Relaxed point defects in Sr7SnN6 (Pbcn)

Each is one defect in a periodic cell, named by the atoms that it adds and removes. Nearby atoms may have rearranged, and its site needn't be the most stable one. Unless it was free, the lattice is the bulk crystal's, which may come from another functional.

N in place of one Sr atom (N49Sn8Sr55, charge -5), relaxed in r2SCAN:
112
Lattice="0 -13.2858 0 11.7575 -6.6429 0 0 0 14.0957" pbc="T T T"
N 9.715 -13.975 0.049
N 7.902 -10.678 0.037
N 9.647 -7.395 0.033
N 7.917 -17.336 0.075
Sr 11.168 -18.196 0.223
Sr 5.467 -11.433 0.285
Sr 5.462 -5.023 0.316
Sr 0.312 -1.573 0.409
N 1.219 -9.898 1.265
Sr 2.568 -3.944 1.538
Sr 3.113 -7.971 1.637
Sr 8.628 -12.393 1.771
N 11.25 -10.57 1.828
Sr 9.019 -9.09 1.789
Sr 9.051 -15.681 1.859
Sr 2.254 -12.222 1.855
Sr 8.506 -5.774 1.911
N 6.278 -7.565 2.019
N 6.839 -14.268 2.253
N 10.528 -17.834 2.663
N 4.458 -11.49 2.842
N 4.29 -4.84 2.984
N 1.406 -1.275 2.994
Sn 0.294 -9.573 3.248
Sr 11.66 -12.827 3.424
Sn 5.878 -12.881 3.493
Sn 0.002 -2.78 3.508
N 1.702 -7.704 3.6
Sn 5.725 -6.251 3.559
Sr 5.871 -16.225 3.678
Sr 5.934 -9.6 3.672
N 10.286 -14.932 3.995
Sr 11.502 -19.534 4.12
N 7.51 -11.644 4.158
N 10.018 -8.439 4.187
N 7.351 -5.062 4.183
Sr 9.393 -17.291 5.11
N 0.851 -10.628 5.079
Sr 2.942 -5.69 5.07
N 0.648 -4.013 5.075
N 5.239 -13.938 5.185
Sr 2.774 -2.22 5.18
Sr 8.376 -14.001 5.264
Sr 3.155 -12.201 5.281
N 5.228 -7.379 5.258
Sr 2.824 -8.876 5.417
Sr 9.335 -10.663 5.454
Sr 8.26 -7.349 5.466
Sr 11.476 -14.888 6.454
Sr 6.239 -4.913 6.641
Sr 6.314 -11.641 6.77
Sr 11.403 -8.226 6.784
N 7.8 -16.01 6.939
N 1.969 -13.879 6.943
N 9.949 -6.063 6.916
N 3.936 -3.882 6.893
N 9.851 -12.718 7.135
N 4.021 -10.647 7.055
N 7.904 -9.389 7.148
N 1.905 -7.243 7.209
Sr 0.413 -5.08 7.322
Sr 5.474 -15.098 7.358
Sr 0.461 -11.671 7.386
Sr 5.564 -8.54 7.445
Sr 8.99 -17.692 8.636
Sr 3.501 -5.915 8.567
N 11.098 -16.029 8.702
Sr 8.688 -14.443 8.696
Sr 3.457 -12.615 8.741
Sr 2.439 -2.609 8.657
Sr 2.507 -9.276 8.761
Sr 8.921 -11.082 8.901
Sr 8.837 -7.759 8.857
N 11.115 -9.257 8.991
N 6.734 -5.827 8.965
N 6.545 -12.562 9.08
N 4.413 -8.203 9.786
N 1.663 -4.918 9.858
N 4.281 -14.971 9.97
N 1.633 -11.581 10.005
Sr 0.068 -7.022 10.099
Sn 11.738 -16.984 10.439
Sn 6.046 -7.105 10.466
Sn 5.959 -13.855 10.6
Sn 0.015 -3.801 10.556
Sr 5.883 -3.789 10.658
N 7.542 -15.181 10.984
Sr 5.679 -10.326 10.987
N 10.237 -11.78 11.103
N 7.573 -8.406 11.088
N 10.24 -18.181 11.268
Sr 0.235 -0.183 11.271
N 0.734 -8.845 11.699
Sr 3.325 -7.585 12.104
N 5.445 -5.966 12.104
Sr 2.741 -4.364 12.257
N 0.519 -2.813 12.32
Sr 9.282 -15.97 12.419
N 5.569 -12.924 12.416
Sr 8.356 -12.684 12.434
Sr 9.361 -9.355 12.448
Sr 8.381 -5.945 12.448
Sr 3.327 -14.311 12.491
Sr 2.321 -10.732 12.631
N 4.466 -9.528 13.111
N 1.495 -12.879 13.561
Sr 11.426 -11.679 13.717
Sr 6.494 -8.35 13.744
N 4.116 -2.985 13.823
Sr 6.309 -15.103 13.991
Sr 0.359 -8.009 14.001
N 2.049 -6.06 14.003

N in place of one Sr atom (N49Sn8Sr55, charge +2, atomic moments summing to 0.7 μB), loosely relaxed in r2SCAN:
112
Lattice="0 -13.2858 0 11.7575 -6.6429 0 0 0 14.0957" pbc="T T T"
N 7.79 -17.225 0.02
N 9.741 -13.874 0.047
N 1.93 -12.66 -0.001
N 7.813 -10.57 0.104
N 9.812 -7.252 0.081
Sr 5.438 -4.812 0.225
Sr 0.438 -1.485 0.205
Sr 5.46 -11.489 0.336
Sr 0.349 -8.165 0.367
Sr 3.443 -13.987 1.613
Sr 2.408 -10.635 1.64
Sr 3.366 -7.273 1.593
Sr 2.428 -3.999 1.583
Sr 8.619 -5.594 1.738
N 11.049 -17.251 1.821
Sr 8.965 -15.572 1.75
Sr 8.563 -12.258 1.848
Sr 8.996 -8.921 1.786
N 6.47 -14.104 2.044
N 6.658 -7.484 2.088
N 10.983 -10.876 2.153
N 4.221 -11.639 2.919
N 1.52 -8.168 2.89
N 4.294 -4.936 2.862
N 1.598 -1.728 2.862
Sr 0.021 -12.863 3.256
Sn 11.748 -16.15 3.448
Sr 5.878 -16.209 3.534
Sr 5.761 -9.615 3.465
Sn 11.737 -9.517 3.538
Sn 5.84 -6.188 3.5
Sn 5.766 -12.886 3.597
Sr 11.711 -12.895 3.734
N 10.187 -8.193 4.134
N 10.14 -15.016 4.203
N 7.337 -11.633 4.215
N 7.458 -5.008 4.228
N 0.757 -10.873 4.794
Sr 8.069 -7.526 5.121
N 5.188 -7.404 5.081
N 5.053 -14.109 5.171
Sr 2.928 -12.119 5.229
Sr 2.709 -8.897 5.198
Sr 2.747 -2.311 5.211
Sr 9.417 -17.287 5.29
Sr 3.138 -5.631 5.265
N 0.596 -3.912 5.259
Sr 8.307 -14.026 5.435
Sr 9.263 -10.74 5.36
Sr 11.141 -8.47 6.609
Sr 6.251 -11.535 6.712
Sr 6.309 -4.862 6.748
Sr 11.304 -14.933 6.843
N 3.958 -10.57 6.907
N 1.869 -7.268 6.907
N 3.931 -3.887 6.968
N 8.004 -16.106 7.12
N 1.459 -13.675 7.09
N 9.771 -12.694 7.062
N 7.949 -9.244 7.062
Sr 5.476 -8.468 7.335
Sr 5.563 -15.125 7.4
Sr 0.35 -5.17 7.411
N 0.57 -12.85 7.542
N 11.08 -19.351 7.576
Sr 2.39 -9.368 8.59
Sr 3.417 -12.499 8.671
Sr 3.357 -6.044 8.662
Sr 2.443 -2.758 8.732
Sr 8.974 -11.038 8.83
Sr 9.276 -17.615 8.857
Sr 8.677 -14.321 8.896
N 11.087 -9.218 8.946
N 6.547 -12.43 9.039
Sr 8.657 -7.775 8.964
N 6.821 -5.847 9.014
N 10.991 -15.628 9.277
N 4.276 -14.883 9.812
N 4.305 -8.272 9.818
N 1.56 -4.982 9.913
N 1.749 -11.551 10.119
Sr 0.089 -0.3 10.382
Sn 5.906 -7.071 10.499
Sr 5.914 -3.728 10.545
Sn 5.864 -13.7 10.557
Sr 5.82 -10.364 10.619
Sn 11.739 -10.359 10.565
Sn 0.09 -10.349 10.633
Sr 0.008 -7.003 10.801
N 10.26 -18.305 11.155
N 7.418 -14.971 11.173
N 7.437 -8.372 11.155
N 10.173 -11.572 11.252
N 5.238 -5.85 12.048
N 0.748 -2.412 12
N 5.243 -12.532 12.178
Sr 3.119 -14.29 12.257
N 0.68 -9.231 12.277
Sr 3.149 -7.677 12.295
Sr 2.731 -4.332 12.259
Sr 9.312 -15.888 12.436
Sr 2.78 -10.982 12.401
Sr 8.351 -5.94 12.407
Sr 8.277 -12.554 12.463
Sr 9.312 -9.255 12.462
Sr 11.355 -18.343 13.709
Sr 6.276 -15.022 13.774
Sr 6.333 -8.392 13.826
Sr 11.263 -11.758 13.886
N 1.901 -6.002 13.939
N 3.935 -2.7 13.963
N 3.999 -9.298 14.068

N in place of one Sr atom (N49Sn8Sr55, charge -2, atomic moments summing to 0.7 μB), loosely relaxed in r2SCAN:
112
Lattice="0 -13.2858 0 11.7575 -6.6429 0 0 0 14.0957" pbc="T T T"
N 1.982 -12.654 0.025
N 7.769 -17.183 0.086
N 9.825 -13.839 0.057
N 7.841 -10.537 0.094
N 9.86 -7.216 0.142
Sr 0.463 -1.531 0.238
Sr 5.476 -11.468 0.332
Sr 5.426 -4.807 0.303
Sr 0.403 -8.184 0.368
Sr 3.48 -13.983 1.625
Sr 3.431 -7.307 1.64
Sr 2.45 -10.662 1.714
Sr 2.434 -4.023 1.658
N 11.059 -17.222 1.782
Sr 8.995 -15.519 1.759
Sr 8.653 -12.195 1.791
Sr 9.032 -8.901 1.817
Sr 8.639 -5.549 1.772
N 6.59 -14.04 1.924
N 11.078 -10.75 1.974
N 6.662 -7.433 2.003
N 1.606 -1.687 2.836
N 4.362 -11.618 2.881
N 1.548 -8.224 2.882
N 4.376 -4.932 2.858
Sr 0.026 -12.904 3.229
Sr 5.991 -16.207 3.52
Sn 11.753 -16.196 3.467
Sn 5.929 -12.848 3.516
Sr 5.906 -9.577 3.514
Sn 5.914 -6.205 3.519
Sn 0.045 -2.91 3.54
Sr 11.731 -12.909 3.575
N 10.183 -15.029 4.24
N 7.513 -11.597 4.163
N 10.261 -8.29 4.204
N 7.508 -4.999 4.212
N 0.901 -10.984 4.669
N 5.349 -14.134 5.034
N 5.169 -7.486 4.99
N 0.833 -4.226 4.956
Sr 2.719 -9.009 5.202
Sr 3.149 -5.697 5.247
Sr 2.873 -2.419 5.183
Sr 3.009 -12.294 5.28
Sr 8.302 -7.397 5.344
Sr 8.324 -13.985 5.45
Sr 9.377 -17.307 5.459
Sr 9.342 -10.587 5.48
Sr 6.283 -11.533 6.731
Sr 11.611 -7.734 6.719
Sr 6.391 -4.853 6.819
Sr 11.329 -14.803 6.881
N 3.979 -10.592 6.93
N 1.95 -7.349 6.949
N 2.329 -14.148 6.969
N 9.587 -6.045 7.02
N 4.008 -4.059 6.972
N 7.857 -15.967 7.142
N 9.839 -12.646 7.098
N 7.726 -9.352 7.107
Sr 5.399 -15.065 7.334
Sr 5.371 -8.459 7.29
Sr 0.4 -4.995 7.324
N 10.383 -6.167 8.132
Sr 3.318 -12.6 8.637
Sr 2.403 -9.411 8.613
N 11.238 -9.375 8.724
Sr 3.373 -6.046 8.669
Sr 2.506 -2.718 8.657
Sr 9.028 -10.993 8.813
Sr 8.629 -14.297 8.883
Sr 8.502 -7.72 8.852
Sr 9.077 -17.573 8.969
N 6.594 -12.469 9.046
N 6.638 -5.803 9.134
N 10.962 -15.597 9.262
N 4.308 -14.947 9.943
N 4.292 -8.313 9.893
N 1.582 -5.05 9.989
N 1.646 -11.567 10.11
Sr 11.665 -6.816 10.155
Sr 5.846 -10.369 10.532
Sn 0.012 -3.714 10.492
Sn 5.868 -13.701 10.569
Sn 0.045 -10.298 10.637
Sn 5.861 -7.078 10.593
Sr 5.861 -3.714 10.6
Sr 11.745 -13.63 10.722
N 7.434 -14.952 11.228
N 10.156 -11.528 11.213
N 7.445 -8.336 11.225
N 10.212 -18.147 11.335
N 0.651 -2.446 12.017
Sr 3.056 -14.269 12.236
N 5.238 -12.486 12.154
N 0.748 -9.13 12.217
N 5.211 -5.887 12.175
Sr 3.112 -7.672 12.32
Sr 2.735 -4.335 12.287
Sr 2.78 -10.969 12.381
Sr 9.331 -15.87 12.482
Sr 8.293 -12.53 12.459
Sr 9.362 -9.222 12.475
Sr 8.332 -5.911 12.469
Sr 11.397 -18.382 13.712
Sr 6.261 -15.031 13.75
Sr 11.339 -11.739 13.805
Sr 6.315 -8.399 13.804
N 1.95 -5.987 14.014
N 3.899 -2.676 13.973
N 3.974 -9.301 14.083

N in place of one Sr atom (N49Sn8Sr55, charge -4, atomic moments summing to 0.7 μB), relaxed in r2SCAN:
112
Lattice="0 -13.2858 0 11.7575 -6.6429 0 0 0 14.0957" pbc="T T T"
N 7.949 -17.342 0.04
N 7.904 -10.695 0.037
N 9.608 -7.422 0.019
Sr 11.079 -18.328 0.075
N 9.819 -13.986 0.053
Sr 0.455 -8.152 0.064
Sr 5.456 -11.438 0.299
Sr 5.521 -4.984 0.278
Sr 0.274 -1.587 0.373
N 0.786 -10.165 1.489
Sr 2.586 -3.807 1.52
Sr 3.316 -7.433 1.697
Sr 8.634 -12.414 1.77
Sr 2.256 -12.277 1.782
Sr 9.016 -9.118 1.813
Sr 9.101 -15.712 1.852
N 11.24 -10.599 1.86
Sr 8.474 -5.81 1.881
N 6.287 -7.561 2.034
N 6.858 -14.285 2.239
N 10.45 -17.892 2.655
N 4.437 -11.533 2.841
N 4.24 -4.968 2.879
N 1.433 -1.3 2.954
Sn 0.295 -9.465 3.403
Sn 5.882 -12.896 3.478
Sr 11.688 -12.792 3.477
N 1.707 -7.748 3.474
Sn 0.015 -2.783 3.513
Sr 5.842 -16.221 3.616
Sr 5.894 -9.615 3.638
Sn 5.755 -6.247 3.58
N 10.295 -14.926 4.034
Sr 11.535 -19.542 4.116
N 7.498 -11.631 4.137
N 10.055 -8.415 4.194
N 7.333 -5.008 4.163
Sr 9.375 -17.286 5.127
Sr 2.976 -5.605 5.13
N 0.655 -3.995 5.103
N 5.249 -13.954 5.172
Sr 3.164 -12.169 5.235
N 0.798 -10.574 5.159
Sr 2.769 -2.168 5.193
Sr 8.363 -14.008 5.264
N 5.227 -7.352 5.273
Sr 9.334 -10.657 5.434
Sr 2.831 -8.829 5.389
Sr 8.274 -7.357 5.456
Sr 11.426 -14.892 6.537
Sr 6.333 -11.643 6.749
Sr 6.266 -4.915 6.66
Sr 11.37 -8.246 6.832
N 1.935 -13.857 6.913
N 9.927 -6.049 6.919
N 3.958 -3.88 6.867
N 7.845 -15.999 6.968
N 4.045 -10.62 6.988
N 9.823 -12.683 7.125
N 7.943 -9.365 7.146
N 1.898 -7.216 7.143
Sr 5.505 -15.111 7.344
Sr 0.403 -5.102 7.34
Sr 0.45 -11.692 7.397
Sr 5.586 -8.544 7.443
Sr 3.503 -5.917 8.572
Sr 2.447 -2.613 8.644
Sr 9.005 -17.669 8.659
Sr 8.685 -14.397 8.731
Sr 3.481 -12.607 8.677
Sr 2.498 -9.272 8.7
N 11.088 -15.947 8.802
Sr 8.916 -11.055 8.907
Sr 8.814 -7.717 8.876
N 6.731 -5.804 9.001
N 6.553 -12.517 9.089
N 11.139 -9.074 9.163
N 4.388 -8.214 9.775
N 1.648 -4.922 9.842
N 4.299 -14.965 9.922
N 1.62 -11.6 9.922
Sr 0.07 -7.039 10.235
Sn 11.747 -17.001 10.467
Sn 6.007 -7.099 10.474
Sn 5.941 -13.818 10.596
Sn 0.033 -3.795 10.591
Sr 5.898 -3.762 10.663
N 7.537 -15.118 11.04
Sr 5.714 -10.33 10.978
N 10.234 -11.771 11.102
N 7.538 -8.398 11.104
Sr 0.195 -0.287 11.12
N 10.244 -18.227 11.243
N 0.788 -8.946 11.802
Sr 3.29 -7.65 12.127
N 5.391 -5.946 12.092
Sr 2.786 -4.427 12.265
Sr 9.317 -15.963 12.414
N 5.478 -12.882 12.388
Sr 8.377 -12.697 12.442
Sr 2.459 -10.915 12.378
Sr 9.352 -9.373 12.432
Sr 8.357 -5.969 12.399
N 0.581 -2.857 12.36
Sr 3.288 -14.373 12.459
N 4.454 -9.545 13.121
N 1.482 -12.881 13.512
Sr 11.45 -11.742 13.751
Sr 6.486 -8.368 13.761
N 4.157 -2.974 13.816
Sr 6.328 -15.065 13.954
N 2.06 -6.075 14.017

N in place of one Sn atom (N49Sn7Sr56, charge +1), loosely relaxed in r2SCAN:
112
Lattice="0 -13.2858 0 11.7575 -6.6429 0 0 0 14.0957" pbc="T T T"
N 1.796 -12.59 0.013
N 7.836 -10.548 0.014
N 7.957 -17.209 0.109
N 9.849 -13.892 0.073
N 9.824 -7.18 0.154
Sr 5.437 -11.406 0.327
Sr 0.506 -8.065 0.345
Sr 5.524 -4.713 0.279
Sr 0.382 -1.512 0.286
Sr 3.596 -7.195 1.478
Sr 3.367 -13.901 1.59
Sr 2.431 -4.015 1.585
Sr 8.689 -12.168 1.743
Sr 8.994 -15.541 1.779
Sr 2.372 -10.45 1.812
Sr 8.978 -8.919 1.82
N 11.063 -10.787 1.924
Sr 8.578 -5.628 1.868
N 6.596 -7.444 2.044
N 6.702 -14.143 2.07
N 11.116 -17.199 2.611
N 4.361 -4.898 2.827
N 4.272 -11.658 2.858
N 1.924 -8.02 2.907
N 1.575 -1.712 2.859
Sn 5.949 -12.807 3.479
Sn 11.741 -9.619 3.486
Sr 0.097 -6.498 3.51
Sn 5.898 -6.146 3.532
Sr 5.864 -16.181 3.574
Sr 0.023 -13.024 3.555
Sr 5.771 -9.487 3.589
N 11.207 -16.577 3.825
N 7.457 -11.484 4.044
N 10.475 -15.453 4.114
N 7.453 -4.885 4.135
N 10.207 -8.318 4.155
N 0.163 -10.509 4.838
N 0.675 -4.176 5.044
Sr 2.454 -9.026 5.133
Sr 3.133 -5.77 5.126
N 5.445 -13.921 5.194
Sr 3.322 -12.45 5.226
N 5.385 -7.254 5.22
Sr 2.656 -2.455 5.22
Sr 8.323 -14.129 5.342
Sr 9.325 -10.701 5.365
Sr 8.276 -7.403 5.41
Sr 9.283 -17.408 5.488
Sr 6.327 -11.567 6.734
Sr 11.284 -8.207 6.727
Sr 6.235 -4.942 6.728
Sr 11.255 -14.894 6.82
N 1.882 -13.896 6.854
N 3.848 -10.643 6.873
N 1.855 -7.327 6.903
N 3.916 -3.966 6.923
N 9.731 -12.748 6.996
N 7.867 -15.969 7.101
N 7.826 -9.37 7.094
N 9.865 -6.036 7.148
Sr 0.452 -11.755 7.267
Sr 5.413 -8.526 7.312
Sr 0.386 -5.191 7.291
Sr 5.476 -15.138 7.355
Sr 3.435 -12.587 8.642
Sr 2.432 -9.267 8.649
Sr 3.408 -5.965 8.594
Sr 2.415 -2.633 8.632
Sr 8.987 -11.01 8.808
Sr 8.608 -7.702 8.833
Sr 8.99 -17.648 8.889
Sr 8.613 -14.317 8.862
N 11.04 -9.166 9.001
N 11.02 -15.735 9.145
N 6.541 -12.412 9.098
N 6.611 -5.774 9.066
N 1.548 -11.612 9.85
N 4.272 -14.925 9.891
N 4.321 -8.285 9.87
N 1.566 -4.977 9.862
Sn 11.745 -10.388 10.531
Sr 11.744 -7.033 10.542
Sn 5.851 -13.707 10.587
Sn 0.004 -10.392 10.602
Sn 5.896 -7.047 10.554
Sr 5.855 -3.71 10.593
Sr 5.868 -10.347 10.674
Sr 0.03 -7.029 10.678
N 7.416 -14.972 11.208
N 10.18 -11.639 11.179
N 7.454 -8.304 11.207
N 10.219 -18.295 11.266
N 0.65 -2.517 12.097
N 5.215 -12.581 12.237
N 0.656 -9.235 12.224
N 5.261 -5.872 12.175
Sr 2.744 -4.314 12.235
Sr 3.102 -14.289 12.267
Sr 3.17 -7.651 12.252
Sr 9.34 -15.868 12.44
Sr 8.307 -12.565 12.435
Sr 2.679 -10.975 12.4
Sr 9.327 -9.248 12.45
Sr 8.326 -5.928 12.481
Sr 11.333 -11.703 13.732
Sr 6.288 -14.937 13.786
Sr 6.323 -8.36 13.788
Sr 11.256 -18.281 13.863
N 1.903 -5.984 13.858
N 3.974 -9.334 13.967
N 3.963 -2.648 13.96

N in place of one Sn atom (N49Sn7Sr56, charge +3, atomic moments summing to 1.4 μB), loosely relaxed in r2SCAN:
112
Lattice="0 -13.2858 0 11.7575 -6.6429 0 0 0 14.0957" pbc="T T T"
N 3.87 -9.307 0.016
N 1.937 -6.068 0.045
N 7.924 -17.232 0.126
N 9.807 -13.904 0.061
N 7.8 -10.559 0.08
N 9.861 -7.172 0.183
Sr 5.419 -11.438 0.271
Sr 0.383 -8.171 0.287
Sr 5.446 -4.848 0.327
Sr 0.427 -1.504 0.296
Sr 3.431 -13.992 1.611
Sr 2.444 -4.009 1.634
Sr 8.634 -12.22 1.749
Sr 2.41 -10.731 1.675
Sr 3.361 -7.423 1.72
Sr 9.017 -15.57 1.771
Sr 9.026 -8.945 1.8
Sr 8.465 -5.72 1.838
N 6.518 -7.411 1.936
N 11.043 -10.787 2.002
N 6.739 -14.237 2.101
N 11.467 -16.912 2.348
N 4.358 -11.708 2.819
N 4.261 -5.014 2.891
N 1.557 -1.632 2.882
N 1.138 -8.634 3.035
Sr 5.893 -9.62 3.439
Sr 0.004 -12.982 3.524
Sn 5.95 -12.917 3.505
N 0.001 -9.45 3.525
Sn 5.808 -6.273 3.543
Sr 0.003 -6.196 3.521
Sn 0.001 -2.904 3.523
Sr 5.872 -16.264 3.605
N 10.621 -15.278 4.015
N 7.5 -11.66 4.159
N 10.203 -8.274 4.165
N 7.401 -5.068 4.233
N 0.294 -10.268 4.704
N 5.016 -7.597 4.943
N 0.717 -4.147 5.04
N 5.241 -14.056 5.111
Sr 3.294 -12.365 5.211
Sr 2.73 -2.298 5.246
Sr 8.399 -14.063 5.33
Sr 2.737 -8.923 5.278
Sr 3.12 -5.58 5.297
Sr 9.347 -17.374 5.374
Sr 9.316 -10.65 5.412
Sr 8.328 -7.349 5.436
Sr 6.313 -11.495 6.725
Sr 11.373 -14.81 6.76
Sr 11.328 -8.144 6.751
Sr 6.338 -4.798 6.78
N 1.893 -13.811 6.863
N 3.839 -10.588 6.918
N 7.887 -15.95 7.029
N 9.819 -12.709 7.008
N 1.951 -7.261 6.992
N 3.958 -3.916 6.964
N 7.8 -9.333 7.129
N 9.907 -5.969 7.083
Sr 0.495 -11.678 7.322
Sr 5.424 -8.44 7.319
Sr 0.418 -5.102 7.345
Sr 5.501 -15.054 7.369
Sr 3.434 -12.583 8.656
Sr 2.444 -9.246 8.734
Sr 3.46 -5.941 8.707
Sr 2.441 -2.636 8.665
Sr 9.046 -17.622 8.834
Sr 8.625 -14.302 8.811
Sr 9.029 -10.991 8.815
Sr 8.618 -7.665 8.857
N 11.081 -15.807 9.021
N 6.545 -12.5 8.995
N 11.106 -9.189 8.995
N 6.586 -5.823 9.035
N 4.275 -14.935 9.916
N 1.547 -11.638 9.88
N 4.337 -8.313 9.931
N 1.586 -4.991 9.947
Sr 5.905 -10.356 10.548
Sn 5.859 -13.706 10.564
Sr 11.755 -13.681 10.575
Sn 0 -10.395 10.571
Sn 5.899 -7.063 10.58
Sr 11.755 -7.043 10.571
Sn 0.001 -3.752 10.571
Sr 5.843 -3.713 10.592
N 7.418 -14.96 11.213
N 10.172 -11.631 11.197
N 7.481 -8.296 11.224
N 10.21 -18.279 11.262
N 5.174 -12.468 12.112
N 0.677 -9.167 12.124
N 0.654 -2.544 12.145
N 5.217 -5.86 12.154
Sr 3.137 -14.305 12.281
Sr 2.71 -10.981 12.312
Sr 3.135 -7.656 12.334
Sr 2.729 -4.351 12.329
Sr 9.316 -15.885 12.412
Sr 8.3 -12.587 12.434
Sr 9.32 -9.273 12.479
Sr 8.323 -5.943 12.483
Sr 11.26 -18.325 13.812
Sr 6.331 -15.083 13.823
Sr 11.338 -11.746 13.795
Sr 6.258 -8.412 13.775
N 3.954 -2.691 14.007
N 1.85 -12.612 14.065

N in place of one Sn atom (N49Sn7Sr56, charge -1), loosely relaxed in r2SCAN:
112
Lattice="0 -13.2858 0 11.7575 -6.6429 0 0 0 14.0957" pbc="T T T"
N 7.869 -17.213 0.008
N 7.828 -10.526 0.046
N 9.795 -7.183 0.137
N 1.738 -12.572 0.156
Sr 5.491 -4.709 0.253
Sr 0.366 -1.496 0.293
Sr 5.433 -11.407 0.41
Sr 0.343 -8.116 0.413
Sr 3.631 -7.198 1.487
Sr 8.68 -15.44 1.604
Sr 3.393 -13.897 1.634
Sr 2.442 -4.017 1.617
Sr 8.686 -12.141 1.773
Sr 8.961 -8.883 1.849
Sr 8.554 -5.592 1.772
N 11.07 -10.774 1.932
N 6.49 -14.048 1.95
Sr 2.301 -10.382 2.032
N 6.58 -7.428 2.024
N 10.97 -16.753 2.157
N 11.001 -15.574 2.774
N 4.414 -4.879 2.849
N 4.25 -11.609 2.931
N 1.633 -1.766 2.88
N 2.185 -7.915 3.182
Sr 0.1 -12.961 3.398
Sn 5.899 -12.783 3.516
Sn 11.749 -9.596 3.5
Sr 0.153 -6.544 3.504
Sn 5.981 -6.113 3.535
Sr 5.885 -16.163 3.593
Sr 5.731 -9.448 3.655
N 10.189 -15.225 3.786
N 7.452 -11.495 4.051
N 10.226 -8.283 4.131
N 7.567 -4.852 4.071
N 0.769 -11.235 5.017
Sr 3.207 -6.035 5.087
N 0.574 -4.105 5.132
Sr 9.683 -17.482 5.159
N 5.487 -13.995 5.174
Sr 8.33 -14.158 5.341
Sr 3.149 -12.44 5.284
Sr 2.347 -9.27 5.259
N 5.541 -7.202 5.261
Sr 2.702 -2.567 5.267
Sr 9.337 -10.729 5.387
Sr 8.342 -7.375 5.439
Sr 6.31 -11.604 6.749
Sr 11.37 -8.264 6.679
Sr 6.374 -4.931 6.703
Sr 11.226 -14.907 6.947
N 2.022 -14.079 7.04
N 3.96 -10.663 6.978
N 1.829 -7.39 6.978
N 3.998 -4.023 6.958
N 7.927 -15.959 7.091
N 9.757 -12.767 7.06
N 7.844 -9.405 7.106
N 9.832 -6.087 7.155
Sr 5.467 -15.158 7.346
Sr 0.485 -11.962 7.317
Sr 5.466 -8.52 7.336
Sr 0.406 -5.212 7.315
Sr 3.405 -5.995 8.592
Sr 3.468 -12.621 8.703
Sr 2.477 -9.323 8.678
Sr 2.459 -2.689 8.677
Sr 9.02 -17.661 8.79
Sr 8.983 -11.018 8.824
Sr 8.642 -7.715 8.827
Sr 8.587 -14.322 8.883
N 11.031 -9.191 8.986
N 6.644 -5.799 9.076
N 6.538 -12.407 9.152
N 10.972 -15.684 9.263
N 4.322 -8.289 9.896
N 1.548 -5.014 9.906
N 4.271 -14.947 9.95
N 1.608 -11.602 9.957
Sn 11.738 -10.385 10.533
Sr 11.741 -7.038 10.493
Sn 5.83 -13.711 10.617
Sn 0.018 -10.398 10.636
Sn 5.886 -7.049 10.561
Sr 5.87 -3.728 10.558
Sr 5.824 -10.345 10.694
Sr 0.003 -7.024 10.751
N 10.222 -18.323 11.228
N 7.388 -14.972 11.201
N 10.169 -11.605 11.214
N 7.434 -8.313 11.233
N 5.198 -5.846 12.14
N 0.649 -2.476 12.073
Sr 3.026 -14.305 12.26
N 5.18 -12.612 12.295
N 0.6 -9.287 12.316
Sr 3.131 -7.671 12.296
Sr 2.729 -4.351 12.253
Sr 9.301 -15.872 12.372
Sr 8.267 -12.535 12.442
Sr 8.326 -5.943 12.425
Sr 2.666 -10.987 12.525
Sr 9.323 -9.241 12.467
Sr 6.146 -14.89 13.682
Sr 11.315 -11.702 13.748
Sr 11.248 -18.209 13.832
Sr 6.331 -8.373 13.793
N 1.869 -6.006 13.901
N 3.886 -2.66 13.941
N 3.992 -9.322 13.984
N 9.747 -13.851 14.066
